Relaxed structures from a DFT study of the aqueous equilibrium [Al(SO4)(H2O)5]⁺ + SO4²⁻ ⇌ [Al(SO4)2(H2O)4]⁻ + H2O; ligand, in any protonation state: sulfate

They can include metastable forms and fragments. Learned potentials proposed many of the starting structures.

A dissolved species (1 Al, 8 H, 12 O and 2 S atoms, charge -1, singlet), relaxed in B3LYP-D4 in a continuum of water:
23
pbc="F F F"
Al -0.105 0.064 0.015
O 0.331 -1.738 0.125
S -0.456 -2.978 -0.33
O -1.759 -2.932 0.378
O -0.656 -2.837 -1.791
O 0.322 -4.156 0.018
O 2.569 1.672 1.507
S 2.472 1.753 0.031
O 1.636 0.544 -0.419
O 1.711 2.961 -0.373
O 3.769 1.671 -0.62
O -0.542 -0.198 -1.86
O -1.913 -0.325 0.592
O 0.331 0.327 1.889
O -0.681 1.9 -0.208
H 0.107 2.514 -0.305
H -2.659 0.104 0.14
H -0.343 0.697 2.482
H -1.287 0.292 -2.243
H -0.659 -1.164 -2.084
H -2.087 -1.313 0.592
H -1.272 2.29 0.458
H 1.171 0.854 2.007

A dissolved species (1 Al, 8 H, 12 O and 2 S atoms, charge -1, singlet), relaxed in B3LYP-D4 in a continuum of water:
23
pbc="F F F"
Al -0.111 0.045 0.018
O 0.5 -1.686 -0.263
S -0.067 -2.804 -1.154
O -1.456 -3.045 -0.69
O -0.069 -2.278 -2.539
O 0.782 -3.974 -1.002
O 1.417 3.07 0.635
S 2.231 1.853 0.877
O 1.613 0.739 0.018
O 3.615 2.021 0.467
O 2.102 1.418 2.288
O -0.254 0.272 -1.904
O -1.927 -0.613 0.175
O 0.023 -0.169 1.943
O -0.85 1.831 0.173
H -1.559 1.988 0.818
H -2.646 -0.131 -0.266
H -0.769 -0.036 2.488
H -0.995 0.786 -2.262
H -0.223 -0.603 -2.386
H -1.989 -1.573 -0.108
H -0.129 2.507 0.348
H 0.762 0.381 2.328

A dissolved species (1 Al, 8 H, 12 O and 2 S atoms, charge -1, singlet), relaxed in B3LYP-D4 in a continuum of water:
23
pbc="F F F"
Al -0.185 0.019 0.077
O 0.729 -1.6 0.156
S 0.372 -2.966 -0.451
O -0.936 -3.355 0.132
O 0.244 -2.757 -1.913
O 1.433 -3.901 -0.111
O 0.772 3.315 0.038
S 1.838 2.329 0.341
O 1.369 0.985 -0.242
O 3.106 2.67 -0.284
O 1.957 2.131 1.805
O -0.494 -0.228 -1.831
O -1.827 -0.909 0.481
O 0.062 0.292 1.978
O -1.25 1.642 -0.011
H -0.662 2.452 -0.052
H -2.648 -0.658 0.026
H -0.716 0.487 2.525
H -0.228 -1.15 -2.117
H -0.053 0.4 -2.426
H -1.727 -1.904 0.412
H -1.917 1.724 -0.712
H 0.759 0.98 2.179

A dissolved species with 12 outer waters (1 Al, 32 H, 24 O and 2 S atoms, charge -1, singlet), relaxed in B3LYP-D4 in a continuum of water:
59
pbc="F F F"
Al -0.479 -0.032 0.29
O -0.887 -1.767 0.87
S -1.946 -2.757 0.397
O -3.262 -2.111 0.532
O -1.652 -3.079 -1.017
O -1.834 -3.949 1.252
O 2.261 1.263 1.951
S 2.547 0.582 0.669
O 1.386 -0.385 0.409
O 2.529 1.568 -0.448
O 3.776 -0.188 0.697
O -0.494 -0.681 -1.512
O -2.346 0.43 0.241
O -0.397 0.57 2.11
O -0.163 1.719 -0.423
H 0.786 1.895 -0.623
H -2.634 0.93 -0.584
H -1.07 1.24 2.443
H -0.659 -0.083 -2.292
H -0.932 -1.549 -1.655
H -2.933 -0.357 0.341
H -0.503 2.527 0.067
H 0.499 0.902 2.345
O 1.04 -3.758 -1.733
H 0.095 -3.598 -1.54
H 1.49 -3.578 -0.868
O -0.64 1.074 -3.494
H -0.836 0.719 -4.374
H 0.356 1.118 -3.434
O 3.23 4.251 -0.28
H 3.044 3.293 -0.405
H 2.823 4.685 -1.045
O -2.896 1.806 -1.941
H -3.67 1.507 -2.442
H -2.126 1.629 -2.525
O 0.606 -4.458 2.475
H -0.279 -4.284 2.082
H 0.579 -4.034 3.346
O 2.2 -3.107 0.658
H 1.653 -3.554 1.347
H 1.907 -2.174 0.661
O -2.945 -3.834 3.832
H -3.764 -3.324 3.753
H -2.582 -3.858 2.921
O 1.604 4.013 1.974
H 1.805 3.056 2.058
H 2.171 4.285 1.216
O 2.026 0.871 -3.157
H 2.089 -0.114 -3.196
H 2.252 1.098 -2.231
O -0.862 3.843 0.958
H 0.043 4.017 1.349
H -1.12 4.648 0.484
O 2.217 -1.882 -3.354
H 1.738 -2.534 -2.78
H 2.054 -2.18 -4.261
O -2.081 2.42 2.929
H -2.998 2.183 2.72
H -1.814 3.069 2.236
